Relaxed structures: R-3 Ba2BiSbO6(10-11) on Pmc21 AlGaN2(010) [wurtzite (10-10)]

2 cells of Ba2BiSbO6(10-11) on 4 of AlGaN2(010), with [1-10-1] along [10-1]; the film is strained by +3.6% and −2.0% in the plane and −0.6% along its normal. The learned potential PET-MAD placed the film on the substrate, for up to three pairs of terminations. DFT then relaxed up to 6 Å on each side of the interface, with the rest of the substrate held and the rest of the film rigid, and the same atoms of each slab alone.

The interface (32 Al, 16 Ba, 8 Bi, 32 Ga, 64 N, 48 O and 8 Sb atoms), relaxed in r2SCAN+rVV10:
208
Lattice="3.1415 5.0877 0 -9.4244 5.0877 0 0 0 53.76" pbc="T T F"
N -3.141 1.965 6.721
N 0 1.965 6.721
N -6.283 7.053 6.721
N -3.141 7.053 6.721
Ga 0 0.17 6.934
Ga -6.283 5.258 6.934
Ga -3.142 5.258 6.934
Ga 0 5.258 6.934
Al -1.57 2.531 7.483
Al -7.852 7.619 7.483
Al -4.711 7.619 7.483
Al -1.57 7.619 7.483
N -7.853 4.422 7.589
N -4.712 4.422 7.589
N -1.57 4.422 7.589
N 1.571 4.422 7.589
N -1.571 1.895 9.325
N -7.854 6.983 9.325
N -4.713 6.983 9.325
N -1.571 6.983 9.325
Al -7.854 5.1 9.409
Al -4.712 5.1 9.409
Al -1.571 5.1 9.409
Al 1.571 5.1 9.409
N -6.283 4.499 10.234
N -3.142 4.499 10.234
N 0 4.499 10.234
N -6.283 9.587 10.234
Ga -3.142 2.53 10.252
Ga 0 2.53 10.252
Ga -6.283 7.618 10.252
Ga -3.142 7.618 10.252
Ga 0 0.002 12.092
N -3.142 1.963 12.121
N 0 1.963 12.121
Ga -6.283 5.09 12.092
Ga -3.142 5.09 12.092
Ga 0 5.09 12.092
N -6.283 7.051 12.121
N -3.142 7.051 12.121
Al -4.712 2.544 12.993
Al -1.571 2.544 12.993
Al 1.571 2.544 12.993
N -7.854 4.433 13.03
N -4.712 4.433 13.03
N -1.571 4.433 13.03
N 1.571 4.433 13.03
Al -4.712 7.632 12.993
N -1.571 1.889 14.758
Al -7.854 5.088 14.796
Al -4.712 5.088 14.796
Al -1.571 5.088 14.796
Al 1.571 5.088 14.796
N -7.854 6.977 14.758
N -4.712 6.976 14.758
N -1.571 6.976 14.758
Ga -3.142 2.546 15.697
Ga 0 2.546 15.697
N -6.283 4.507 15.668
N -3.142 4.507 15.668
N 0 4.507 15.668
Ga -6.283 7.634 15.697
Ga -3.141 7.634 15.697
N -6.283 9.595 15.668
Ga 0 0.002 17.527
Ga -6.283 5.09 17.527
Ga -3.142 5.09 17.527
Ga 0 5.09 17.527
N -3.142 1.963 17.556
N 0 1.963 17.556
N -6.283 7.051 17.556
N -3.142 7.051 17.556
Al -4.712 2.544 18.428
Al -1.571 2.544 18.428
Al 1.571 2.544 18.428
Al -4.712 7.632 18.428
N -7.854 4.433 18.466
N -4.712 4.433 18.466
N -1.571 4.433 18.466
N 1.571 4.433 18.466
N -1.571 1.889 20.193
Al -7.854 5.088 20.231
Al -4.712 5.088 20.231
Al -1.571 5.088 20.231
Al 1.571 5.088 20.231
N -7.854 6.977 20.193
N -4.712 6.976 20.193
N -1.571 6.976 20.193
Ga -3.142 2.546 21.132
Ga 0 2.546 21.132
N -6.283 4.507 21.103
N -3.142 4.507 21.103
N 0 4.507 21.103
Ga -6.283 7.634 21.132
Ga -3.141 7.634 21.132
N -6.283 9.595 21.103
Ga -3.155 5.103 22.925
Ga 0.027 5.08 22.937
N 0.033 1.946 22.998
N -3.141 1.955 22.997
Ga -6.308 5.111 22.968
N -6.29 7.069 23.018
N -3.168 7.056 22.988
Ga -6.273 10.156 22.98
Al -1.529 2.515 23.819
Al -4.744 2.572 23.801
N -4.704 4.446 23.835
N -1.567 4.404 23.791
N 1.555 4.434 23.898
N -7.854 4.476 23.927
Al -4.73 7.681 23.895
Al -7.849 7.621 23.957
Al -1.565 5.059 25.498
N -1.537 1.884 25.649
Al -4.732 5.122 25.598
N -1.589 6.976 25.6
Al 1.591 5.049 25.686
N -4.715 6.994 25.661
Al -7.863 5.089 25.804
N -7.868 7.002 25.802
Ga -3.115 2.737 26.157
N -6.225 4.518 26.446
N -3.115 4.555 26.428
N -0.045 4.522 26.511
N -6.314 9.552 26.521
Ga -3.204 7.751 26.552
Ga -0.028 2.578 26.73
Ga -6.226 7.65 26.701
Bi -1.165 5.794 28.142
O -3.113 7.27 28.457
O -0.17 2.268 28.599
O -5.907 7.28 28.651
Ba -4.856 4.677 28.818
Ba 2.248 4.616 29.041
O -7.594 4.614 29.297
O -2.779 1.601 29.436
O -2.04 4.41 29.422
Sb -4.428 7.919 29.955
Sb -1.309 2.743 30.194
O -4.348 6.199 30.904
O 0.197 3.758 31.02
O -0.695 1.187 31.241
O -5.957 3.373 31.156
Ba -7.458 6.223 31.257
O -5.825 8.459 31.369
Ba -1.384 6.087 31.537
O -2.618 3.203 31.675
Bi -4.437 4.371 32.513
Bi 1.911 4.446 32.565
O -6.259 5.382 33.641
O 0.024 5.382 33.641
Ba -1.225 2.761 33.792
Ba -4.367 7.849 33.792
O -4.713 2.616 33.889
O 1.57 2.616 33.889
O -9.09 5.208 34.129
O -2.807 5.208 34.129
Sb -7.525 6.115 35.023
Sb -1.242 6.115 35.023
O -2.819 1.935 35.919
O -5.96 7.023 35.919
O -7.198 4.528 36.158
O -0.915 4.528 36.158
Ba -4.398 4.382 36.255
Ba 1.885 4.382 36.255
O 0.636 1.761 36.406
O -2.505 6.848 36.406
Bi -1.241 2.703 37.48
Bi -4.383 7.791 37.48
O -3.117 3.647 38.556
O -6.259 8.735 38.556
Ba -7.508 6.114 38.707
Ba -1.225 6.114 38.707
O -1.572 0.881 38.804
O -4.713 5.969 38.804
O -5.949 3.473 39.044
O 0.334 3.473 39.044
Sb -4.383 4.38 39.938
Sb 1.9 4.38 39.938
O -9.101 5.288 40.834
O -2.819 5.288 40.834
O -4.056 2.793 41.073
O -7.198 7.881 41.073
Ba -1.256 2.647 41.169
Ba -4.398 7.734 41.169
O -5.646 5.113 41.321
O 0.637 5.113 41.321
Bi -7.544 6.025 42.405
Bi -1.217 6.048 42.389
O 0.015 1.878 43.464
Ba -4.319 4.39 43.511
O -3.111 7.078 43.478
O -4.73 9.299 43.729
Ba 1.927 4.229 43.791
O -1.55 4.261 43.833
O -2.895 1.869 43.868
O -5.921 6.732 44.089
Sb -1.284 2.576 44.855
Sb -4.349 7.703 44.904
O -5.745 3.665 45.69
O -1.22 0.888 45.8
O 0.205 3.377 45.808
O -3.704 6.006 45.91
Ba -7.958 5.961 46.023
Ba -0.766 5.741 46.056
O -2.74 3.284 46.318
O -5.41 8.483 46.277
Bi -4.339 4.378 47.034

The strained slab of R-3 Ba2BiSbO6(10-11) alone (16 Ba, 8 Bi, 48 O and 8 Sb atoms), relaxed in r2SCAN+rVV10:
80
Lattice="3.1415 5.0877 0 -9.4244 5.0877 0 0 0 33.6" pbc="T T F"
Bi -1.299 6.098 7.259
O -0.233 2.016 8.006
O -2.882 7.2 7.991
Ba -4.859 4.738 8.235
Ba 2.31 4.528 8.273
O -1.937 4.47 8.367
O -7.563 4.504 8.485
O -5.829 7.103 8.47
O -3.027 1.706 8.591
Sb -1.285 2.782 9.386
Sb -4.357 7.913 9.435
O 0.276 3.755 10.209
O -5.906 3.551 10.447
O -4.105 6.233 10.469
Ba -7.555 6.252 10.5
O -0.904 1.182 10.556
O -2.537 3.403 10.797
Ba -1.324 6.098 10.767
O -5.676 8.613 10.81
Bi -4.424 4.437 11.899
Bi 1.912 4.466 11.883
O -6.266 5.378 12.959
O 0.017 5.378 12.959
Ba -1.233 2.757 13.11
Ba -4.374 7.845 13.11
O -4.721 2.612 13.207
O 1.562 2.612 13.207
O -9.098 5.204 13.447
O -2.815 5.204 13.447
Sb -7.532 6.111 14.341
Sb -1.25 6.111 14.341
O -2.826 1.931 15.237
O -5.968 7.019 15.237
O -7.205 4.524 15.476
O -0.922 4.524 15.476
Ba -4.406 4.378 15.572
Ba 1.877 4.378 15.572
O 0.629 1.757 15.724
O -2.513 6.844 15.724
Bi -1.249 2.699 16.798
Bi -4.39 7.787 16.798
O -3.125 3.643 17.874
O -6.266 8.731 17.874
Ba -7.516 6.11 18.025
Ba -1.233 6.11 18.025
O -1.579 0.877 18.122
O -4.721 5.965 18.122
O -5.956 3.469 18.362
O 0.327 3.469 18.362
Sb -4.391 4.376 19.256
Sb 1.892 4.376 19.256
O -9.109 5.284 20.152
O -2.826 5.284 20.152
O -4.064 2.789 20.391
O -7.205 7.877 20.391
Ba -1.264 2.643 20.487
Ba -4.406 7.73 20.487
O -5.654 5.109 20.639
O 0.629 5.109 20.639
Bi -7.551 6.021 21.723
Bi -1.224 6.044 21.707
O 0.007 1.874 22.782
Ba -4.327 4.386 22.829
O -3.118 7.074 22.796
O -4.737 9.295 23.047
Ba 1.919 4.225 23.109
O -2.903 1.865 23.186
O -1.557 4.256 23.151
O -5.929 6.728 23.407
Sb -1.292 2.572 24.173
Sb -4.356 7.699 24.221
O -5.752 3.661 25.008
O -1.228 0.884 25.118
O 0.198 3.373 25.126
O -3.712 6.002 25.228
Ba -7.965 5.957 25.341
Ba -0.774 5.737 25.374
O -2.748 3.28 25.636
O -5.418 8.479 25.595
Bi -4.347 4.374 26.352
